Relaxed crystal structures

Al2HfO5 (P2/m), relaxed in r2SCAN:
{"group": "P2/m", "cell": {"a": 4.721, "b": 3.113, "c": 7.282, "beta": 94.99}, "sites": [["Hf", "1a", 0, 0, 0], ["Al", "2n", 0.5531, 0.5, 0.276], ["O", "2m", 0.7118, 0, 0.2053], ["O", "2n", 0.2244, 0.5, 0.129], ["O", "1h", 0.5, 0.5, 0.5]]}

CsAlO2 (Immm), relaxed in r2SCAN:
{"group": "Immm", "cell": {"a": 6.27, "b": 10.71, "c": 4.888}, "sites": [["Al", "4i", 0, 0, 0.2489], ["Cs", "4g", 0, 0.321, 0], ["O", "4e", 0.2048, 0, 0], ["O", "4h", 0, 0.1201, 0.5]]}
